Relaxed structures: P-3m1 SrMg2N2(0001) on P-3m1 CaMg2N2(0001)

1 cell of SrMg2N2(0001) on 1 of CaMg2N2(0001), with [1-210] along [11-20]; the film is strained by −2.2% and −2.2% in the plane and +1.4% along its normal. The learned potential PET-MAD placed the film on the substrate, for up to three pairs of terminations. DFT then relaxed up to 6 Å on each side of the interface, with the rest of the substrate held and the rest of the film rigid, and the same atoms of each slab alone.

The interface (3 Ca, 12 Mg, 12 N and 3 Sr atoms), relaxed in r2SCAN+rVV10:
30
Lattice="3.5231 0 0 -1.7616 3.0511 0 0 0 50.4" pbc="T T F"
Mg 1.762 1.019 7.364
N 0.001 2.035 7.955
Ca 0.007 0.004 9.557
N 1.763 1.017 11.183
Mg 0.001 2.034 11.728
Mg 1.762 1.017 13.417
N 0 2.034 13.975
Ca 0 0 15.592
N 1.762 1.017 17.209
Mg 0 2.034 17.767
Mg 1.762 1.018 19.458
N 0 2.035 20.016
Ca 0.001 0.002 21.626
N 1.762 1.019 23.228
Mg 0 2.036 23.794
Mg 1.762 1.019 25.483
N 0 2.037 26.045
Sr 0.002 0.002 27.839
N 1.761 1.021 29.626
Mg 0 2.038 30.197
Mg 1.761 1.021 31.885
N 0 2.038 32.45
Sr 0 0.004 34.249
N 1.761 1.02 36.05
Mg 0 2.038 36.615
Mg 1.761 1.021 38.307
N 0.001 2.039 38.857
Sr 0 0.015 40.673
N 1.763 1.02 42.454
Mg 0 2.037 43.056

The strained slab of P-3m1 SrMg2N2(0001) alone (6 Mg, 6 N and 3 Sr atoms), relaxed in r2SCAN+rVV10:
15
Lattice="3.5231 0 0 -1.7616 3.0511 0 0 0 30.72" pbc="T T F"
Mg 1.76 1.022 6.564
N -0.002 2.039 7.168
Sr 0.001 0.004 8.942
N 1.761 1.022 10.737
Mg -0.001 2.039 11.306
Mg 1.761 1.022 12.995
N -0.001 2.039 13.561
Sr 0 0.005 15.36
N 1.761 1.022 17.16
Mg -0.001 2.039 17.726
Mg 1.761 1.022 19.418
N 0 2.04 19.968
Sr -0.001 0.016 21.783
N 1.762 1.021 23.564
Mg -0.001 2.038 24.166
